Relaxed crystal structures

K3LuV2O8 (P-3m1), relaxed in PBE:
{"group": "P-3m1", "cell": {"a": 5.939, "c": 7.644}, "sites": [["K", "1a", 0, 0, 0], ["K", "2d", "1/3", "2/3", 0.3074], ["Lu", "1b", 0, 0, 0.5], ["V", "2d", "1/3", "2/3", 0.7513], ["O", "2d", "1/3", "2/3", 0.9681], ["O", "6i", 0.1738, 0.8262, 0.6724]]}

Lu2O3 (C2/m), relaxed in PBE:
{"group": "C2/m", "cell": {"a": 13.865, "b": 3.473, "c": 6.636, "beta": 104.61}, "sites": [["Lu", "4i", 0.0936, 0, 0.7933], ["Lu", "4i", 0.3424, 0, 0.6826], ["O", "4i", 0.1627, 0, 0.1134], ["O", "4i", 0.4931, 0, 0.2558], ["O", "4i", 0.8258, 0, 0.442]]}

LuVO4 (I41/a), relaxed in PBE:
{"group": "I4_1/a", "origin": 2, "cell": {"a": 5.012, "c": 11.136}, "sites": [["V", "4a", 0, 0.25, 0.125], ["Lu", "4b", 0, 0.25, 0.625], ["O", "16f", 0.149, 0.9934, 0.2055]]}
